Relaxed structures: I4/mmm Rb2CaH4(001) on Pm-3m BaSnO3(100)

4 cells of Rb2CaH4(001) on 5 of BaSnO3(100), with [100] along [012]; the film is strained by +3.4% and +3.4% in the plane and −1.1% along its normal. The learned potential PET-MAD placed the film on the substrate, for up to three pairs of terminations. DFT then relaxed up to 6 Å on each side of the interface, with the rest of the substrate held and the rest of the film rigid, and the same atoms of each slab alone.

The interface (25 Ba, 12 Ca, 48 H, 75 O, 24 Rb and 25 Sn atoms), relaxed in r2SCAN+rVV10:
209
Lattice="4.1233 8.2465 0 -8.2465 4.1233 0 0 0 53.76" pbc="T T F"
O -2.065 2.06 6.979
O -6.188 6.183 6.979
O -2.065 6.183 6.979
O 2.059 6.183 6.979
O -2.065 10.307 6.979
Ba -8.245 4.122 7.103
Ba -4.122 4.122 7.103
Ba 0.001 4.122 7.103
Ba -4.122 8.245 7.103
Ba 0.001 8.245 7.103
Sn -2.063 2.059 9.018
O 0 2.06 9.039
O -6.184 4.122 9.04
O -2.061 4.122 9.04
Sn -6.186 6.183 9.018
O -4.123 6.183 9.039
Sn -2.063 6.183 9.018
O 0 6.183 9.039
Sn 2.061 6.183 9.018
O -6.184 8.245 9.04
O -2.061 8.245 9.04
O 2.062 8.245 9.04
O -4.123 10.307 9.039
Sn -2.063 10.306 9.018
O 0 10.307 9.039
O -2.063 2.062 11.089
Ba -4.126 4.12 11.118
Ba -0.003 4.12 11.118
O -6.186 6.185 11.089
O -2.063 6.185 11.089
O 2.061 6.185 11.089
Ba -4.126 8.244 11.118
Ba -0.002 8.244 11.118
Ba 4.121 8.244 11.118
O -2.063 10.309 11.089
O -4.123 2.062 13.152
Sn -2.062 2.062 13.152
O 0 2.062 13.152
O -6.185 4.123 13.152
O -2.062 4.123 13.152
O 2.062 4.123 13.152
Sn -6.185 6.185 13.152
O -4.123 6.185 13.152
Sn -2.062 6.185 13.152
O 0 6.185 13.152
Sn 2.062 6.185 13.152
O -2.062 8.247 13.152
O 2.062 8.246 13.152
O -4.123 10.308 13.152
Sn -2.062 10.308 13.152
Ba 0 0 15.214
O -2.062 2.062 15.214
Ba -4.123 4.123 15.214
Ba 0 4.123 15.214
O -6.185 6.185 15.214
O -2.062 6.185 15.214
O 2.062 6.185 15.214
Ba -4.123 8.246 15.214
Ba 0 8.246 15.214
O -2.062 10.308 15.214
O -4.123 2.062 17.275
Sn -2.062 2.062 17.275
O 0 2.062 17.275
O -6.185 4.123 17.275
O -2.062 4.123 17.275
O 2.062 4.123 17.275
Sn -6.185 6.185 17.275
O -4.123 6.185 17.275
Sn -2.062 6.185 17.275
O 0 6.185 17.275
Sn 2.062 6.185 17.275
O -2.062 8.247 17.275
O 2.062 8.246 17.275
O -4.123 10.308 17.275
Sn -2.062 10.308 17.275
Ba 0 0 19.337
O -2.062 2.062 19.337
Ba -4.123 4.123 19.337
Ba 0 4.123 19.337
O -6.185 6.185 19.337
O -2.062 6.185 19.337
O 2.062 6.185 19.337
Ba -4.123 8.246 19.337
Ba 0 8.246 19.337
O -2.062 10.308 19.337
Sn -2.063 2.063 21.363
O -0.002 2.068 21.391
O -6.186 4.122 21.413
O -2.061 4.126 21.369
O 2.061 4.131 21.402
Sn -6.194 6.189 21.401
O -4.131 6.178 21.407
Sn -2.065 6.179 21.395
O -0.001 6.192 21.396
Sn 2.065 6.194 21.403
O -2.068 8.238 21.406
O 2.067 8.248 21.388
O -4.115 10.309 21.428
Sn -2.053 10.303 21.406
O -0.002 10.304 21.362
O -2.111 2.097 23.388
Ba -4.148 4.151 23.448
Ba 0.028 4.15 23.456
O -2.051 6.141 23.465
O -6.214 6.203 23.466
O 2.025 6.211 23.469
Ba -4.127 8.245 23.48
Ba -0.025 8.221 23.464
O -1.971 10.285 23.48
Ba -4.101 12.341 23.492
Sn -2.067 2.045 25.359
O -6.136 4.133 25.389
O -4.114 10.275 25.399
O -0.071 2.089 25.511
O 2.044 4.121 25.467
Sn -6.221 6.181 25.526
O -4.106 6.206 25.502
Sn -2.062 6.189 25.52
O -0.018 6.155 25.536
Sn 2.084 6.192 25.535
O -2.022 8.246 25.518
O 2.021 8.272 25.511
Sn -2.063 10.336 25.548
O -2.087 4.087 25.641
O -4.053 2.068 25.683
H -6.21 6.218 27.349
Rb -4.252 4.257 27.44
H 2.054 6.095 27.392
Rb -4.076 8.348 27.412
H -2.006 10.333 27.394
Rb -0.066 4.057 27.471
H -2.101 6.221 27.54
Rb 0.083 8.141 27.524
H -2.356 1.33 29.837
Ca -0.18 0.34 30.033
H 0.712 2.501 30.146
H -0.156 5.545 30.109
Ca -2.27 6.451 30.077
H -1.299 8.549 30.148
Ca -4.448 2.36 30.168
H -6.363 3.532 30.199
H -3.29 4.372 30.176
Ca 1.895 4.52 30.168
H -4.344 7.507 30.161
H 2.97 6.523 30.268
Rb -1.25 3.424 32.172
Rb -5.373 5.485 32.172
Rb 0.812 7.547 32.172
Rb -3.311 9.608 32.172
H -0.217 0.334 32.312
H -4.34 2.395 32.312
H 1.844 4.457 32.312
H -2.279 6.518 32.312
H -1.248 3.424 35.016
H -5.371 5.486 35.016
H 0.814 7.547 35.016
H -3.309 9.609 35.016
Rb -0.219 0.33 35.156
Rb -4.343 2.392 35.156
Rb 1.842 4.453 35.156
Rb -2.281 6.515 35.156
H -2.277 1.359 37.301
H 0.812 2.396 37.301
H -6.4 3.421 37.301
Ca -1.25 3.423 37.3
H -3.311 4.457 37.301
Ca -5.374 5.485 37.3
H -0.215 5.483 37.301
H 2.874 6.519 37.301
H -4.338 7.544 37.301
Ca 0.811 7.547 37.3
H -1.249 8.581 37.301
Ca -3.312 9.608 37.3
Rb -0.219 0.331 39.446
Rb -4.342 2.393 39.446
Rb 1.843 4.454 39.446
Rb -2.281 6.516 39.446
H -1.248 3.426 39.586
H -5.371 5.488 39.586
H 0.814 7.549 39.586
H -3.31 9.611 39.586
H -0.217 0.332 42.289
H -4.34 2.393 42.289
H 1.845 4.455 42.289
H -2.278 6.517 42.289
Rb -1.25 3.423 42.429
Rb -5.373 5.484 42.429
Rb 0.812 7.546 42.429
Rb -3.312 9.607 42.429
H -2.283 1.364 44.549
H 0.817 2.398 44.545
H -6.407 3.425 44.549
H -3.307 4.46 44.545
H -0.222 5.487 44.549
H 2.878 6.521 44.545
H -4.345 7.548 44.549
H -1.245 8.583 44.545
Ca -0.217 0.336 44.568
Ca -4.34 2.398 44.568
Ca 1.845 4.459 44.568
Ca -2.279 6.521 44.568
Rb -1.251 3.419 46.715
Rb -5.374 5.48 46.715
Rb 0.811 7.542 46.715
Rb -3.313 9.604 46.715
H -0.214 0.331 46.839
H -4.338 2.392 46.839
H 1.847 4.454 46.839
H -2.276 6.516 46.839

The strained slab of I4/mmm Rb2CaH4(001) alone (12 Ca, 48 H and 24 Rb atoms), relaxed in r2SCAN+rVV10:
84
Lattice="4.1233 8.2465 0 -8.2465 4.1233 0 0 0 33.6" pbc="T T F"
H -0.24 0.344 7.262
H -4.363 2.405 7.262
H 1.822 4.467 7.262
H -2.301 6.529 7.262
Rb -1.274 3.438 7.383
Rb -5.397 5.5 7.383
Rb 0.788 7.561 7.383
Rb -3.335 9.623 7.383
Ca -0.242 0.349 9.533
Ca -4.365 2.41 9.533
Ca 1.82 4.472 9.533
Ca -2.303 6.534 9.533
H -2.307 1.378 9.553
H 0.794 2.408 9.555
H -6.431 3.44 9.553
H -3.329 4.47 9.555
H -0.246 5.502 9.553
H 2.856 6.532 9.555
H -4.369 7.563 9.553
H -1.267 8.593 9.555
Rb -1.272 3.439 11.672
Rb -5.395 5.501 11.672
Rb 0.79 7.562 11.672
Rb -3.333 9.624 11.672
H -0.239 0.349 11.812
H -4.362 2.41 11.812
H 1.822 4.472 11.812
H -2.301 6.534 11.812
H -1.27 3.439 14.516
H -5.393 5.501 14.516
H 0.792 7.563 14.516
H -3.331 9.624 14.516
Rb -0.241 0.345 14.655
Rb -4.365 2.407 14.655
Rb 1.82 4.469 14.655
Rb -2.303 6.53 14.655
H -2.299 1.375 16.801
H 0.79 2.411 16.8
H -6.422 3.436 16.801
Ca -1.272 3.439 16.8
H -3.333 4.473 16.8
Ca -5.396 5.5 16.8
H -0.237 5.498 16.801
H 2.852 6.534 16.8
H -4.361 7.56 16.801
Ca 0.789 7.562 16.8
H -1.271 8.596 16.8
Ca -3.334 9.624 16.8
Rb -0.241 0.346 18.946
Rb -4.364 2.408 18.946
Rb 1.821 4.47 18.946
Rb -2.303 6.531 18.946
H -1.27 3.441 19.086
H -5.393 5.503 19.086
H 0.792 7.564 19.086
H -3.332 9.626 19.086
H -0.239 0.347 21.789
H -4.362 2.409 21.789
H 1.823 4.47 21.789
H -2.3 6.532 21.789
Rb -1.272 3.438 21.929
Rb -5.395 5.5 21.929
Rb 0.79 7.561 21.929
Rb -3.334 9.623 21.929
H -2.305 1.379 24.049
H 0.795 2.413 24.045
H -6.429 3.441 24.049
H -3.329 4.475 24.045
H -0.244 5.502 24.049
H 2.856 6.537 24.045
H -4.367 7.564 24.049
H -1.267 8.598 24.045
Ca -0.239 0.351 24.068
Ca -4.362 2.413 24.068
Ca 1.823 4.475 24.068
Ca -2.301 6.536 24.068
Rb -1.273 3.434 26.215
Rb -5.396 5.496 26.215
Rb 0.789 7.557 26.215
Rb -3.335 9.619 26.215
H -0.236 0.346 26.338
H -4.359 2.408 26.338
H 1.825 4.469 26.338
H -2.298 6.531 26.338

The interface (25 Ba, 12 Ca, 48 H, 75 O, 24 Rb and 25 Sn atoms), relaxed in r2SCAN+rVV10:
209
Lattice="4.1233 8.2465 0 -8.2465 4.1233 0 0 0 53.76" pbc="T T F"
O -0.001 2.059 6.747
O -6.182 4.122 6.747
O -2.059 4.122 6.747
O -4.124 6.182 6.747
O -0.001 6.182 6.747
O -6.182 8.245 6.747
O -2.059 8.245 6.747
O 2.064 8.245 6.747
O -4.124 10.306 6.747
O -0.001 10.306 6.747
Sn -2.063 2.06 6.765
Sn -6.187 6.184 6.765
Sn -2.063 6.184 6.765
Sn 2.06 6.184 6.765
Sn -2.063 10.307 6.765
Ba -4.125 4.12 8.738
Ba -0.002 4.12 8.738
Ba -4.125 8.243 8.738
Ba -0.002 8.243 8.738
Ba 4.122 8.243 8.738
O -2.062 2.061 8.791
O -6.185 6.184 8.791
O -2.062 6.184 8.791
O 2.062 6.184 8.791
O -2.062 10.307 8.791
O -4.123 2.061 10.847
O 0.001 2.061 10.847
O -6.183 4.122 10.848
O -2.059 4.122 10.848
O -4.123 6.184 10.847
O 0.001 6.184 10.847
O -6.183 8.245 10.848
O -2.059 8.245 10.848
O 2.064 8.245 10.848
O -4.122 10.308 10.847
Sn -2.061 2.06 10.853
Sn -6.184 6.183 10.853
Sn -2.061 6.183 10.853
Sn 2.062 6.183 10.853
Sn -2.061 10.306 10.853
Ba 0 0 12.908
O -2.062 2.062 12.908
Ba -4.123 4.123 12.908
Ba 0 4.123 12.908
O -6.185 6.185 12.908
O -2.062 6.185 12.908
O 2.062 6.185 12.908
Ba -4.123 8.246 12.908
Ba 0 8.246 12.908
O -2.062 10.308 12.908
O -4.123 2.062 14.969
Sn -2.062 2.062 14.969
O 0 2.062 14.969
O -6.185 4.123 14.969
O -2.062 4.123 14.969
O 2.062 4.123 14.969
Sn -6.185 6.185 14.969
O -4.123 6.185 14.969
Sn -2.062 6.185 14.969
O 0 6.185 14.969
Sn 2.062 6.185 14.969
O -2.062 8.247 14.969
O 2.062 8.246 14.969
O -4.123 10.308 14.969
Sn -2.062 10.308 14.969
Ba 0 0 17.031
O -2.062 2.062 17.031
Ba -4.123 4.123 17.031
Ba 0 4.123 17.031
O -6.185 6.185 17.031
O -2.062 6.185 17.031
O 2.062 6.185 17.031
Ba -4.123 8.246 17.031
Ba 0 8.246 17.031
O -2.062 10.308 17.031
O -4.123 2.062 19.093
Sn -2.062 2.062 19.093
O 0 2.062 19.093
O -6.185 4.123 19.093
O -2.062 4.123 19.093
O 2.062 4.123 19.093
Sn -6.185 6.185 19.093
O -4.123 6.185 19.093
Sn -2.062 6.185 19.093
O 0 6.185 19.093
Sn 2.062 6.185 19.093
O -2.062 8.247 19.093
O 2.062 8.246 19.093
O -4.123 10.308 19.093
Sn -2.062 10.308 19.093
O -2.055 2.06 21.14
Ba -8.24 4.123 21.141
Ba -4.133 4.126 21.134
Ba 0.005 4.13 21.138
Ba -4.119 8.243 21.135
Ba -0.003 8.243 21.125
O -6.184 6.176 21.159
O -2.06 6.193 21.15
O 2.063 6.183 21.152
O -2.071 10.315 21.152
O -0.015 10.302 23.148
Sn -2.071 2.085 23.199
O -0.003 2.065 23.202
O -2.056 4.134 23.15
O 2.058 4.133 23.202
Sn -6.191 6.2 23.242
O -4.135 6.178 23.214
Sn -2.072 6.169 23.233
O 0.014 6.186 23.226
Sn 2.098 6.183 23.229
O -2.048 8.224 23.192
O 2.069 8.252 23.181
O -4.104 10.303 23.191
Sn -2.067 10.294 23.239
O -6.194 4.124 23.256
Ba 0.078 8.198 25.043
Ba -4.213 4.057 25.146
Ba -0.035 0.138 25.175
O -2.129 2.096 25.213
Ba -0.01 4.191 25.169
Ba -4.073 8.211 25.16
O -2.074 6.135 25.283
O -6.226 6.237 25.291
O 2.132 6.233 25.269
O -2.001 10.211 25.288
H -0.973 1.117 27.938
H -5.293 3.967 27.946
H 0.36 5.397 27.935
Rb 3.036 6.488 27.993
H -3.755 7.982 27.967
Rb -1.072 9.385 28.017
Rb -2.497 5.15 28.069
Rb -6.599 6.611 28.104
Ca -1.528 1.581 30.143
H -3.663 2.594 30.136
H -0.678 3.728 30.227
Ca -5.665 3.8 30.24
Ca 0.408 5.742 30.226
H -1.597 6.926 30.151
H 1.51 7.765 30.166
H -5.776 8.839 30.246
H -2.705 10.015 30.169
H -4.601 5.828 30.267
Ca -3.688 7.911 30.264
H -7.659 4.854 30.395
Rb -2.608 4.754 32.343
Rb -6.732 6.816 32.343
Rb -0.547 8.877 32.343
Rb -4.67 10.939 32.343
H -1.576 1.664 32.483
H -5.699 3.726 32.483
H 0.486 5.787 32.483
H -3.638 7.849 32.483
H -2.606 4.755 35.186
H -6.729 6.816 35.186
H -0.545 8.878 35.186
H -4.668 10.94 35.186
Rb -1.578 1.661 35.326
Rb -5.701 3.722 35.326
Rb 0.484 5.784 35.326
Rb -3.639 7.846 35.326
H -3.635 2.69 37.471
H -0.546 3.726 37.471
H -7.759 4.752 37.471
Ca -2.609 4.754 37.471
H -4.67 5.788 37.471
Ca -6.732 6.816 37.471
H -1.574 6.813 37.471
H 1.515 7.849 37.471
H -5.697 8.875 37.471
Ca -0.547 8.877 37.471
H -2.608 9.911 37.471
Ca -4.671 10.939 37.471
Rb -1.577 1.662 39.617
Rb -5.701 3.723 39.617
Rb 0.484 5.785 39.617
Rb -3.639 7.847 39.617
H -2.607 4.756 39.757
H -6.73 6.818 39.757
H -0.545 8.88 39.757
H -4.668 10.941 39.757
H -1.575 1.662 42.46
H -5.699 3.724 42.46
H 0.486 5.785 42.46
H -3.637 7.847 42.46
Rb -2.609 4.753 42.6
Rb -6.732 6.815 42.6
Rb -0.547 8.876 42.6
Rb -4.67 10.938 42.6
Ca -1.576 1.667 44.739
H -3.642 2.694 44.719
Ca -5.699 3.728 44.739
H -0.542 3.728 44.716
H -7.765 4.756 44.719
H -4.665 5.79 44.716
Ca 0.486 5.79 44.739
H -1.58 6.817 44.719
Ca -3.637 7.851 44.739
H 1.52 7.852 44.716
H -5.704 8.879 44.719
H -2.604 9.913 44.716
Rb -2.61 4.749 46.886
Rb -6.733 6.811 46.886
Rb -0.548 8.873 46.886
Rb -4.671 10.934 46.886
H -1.573 1.661 47.009
H -5.696 3.723 47.009
H 0.489 5.784 47.009
H -3.635 7.846 47.009
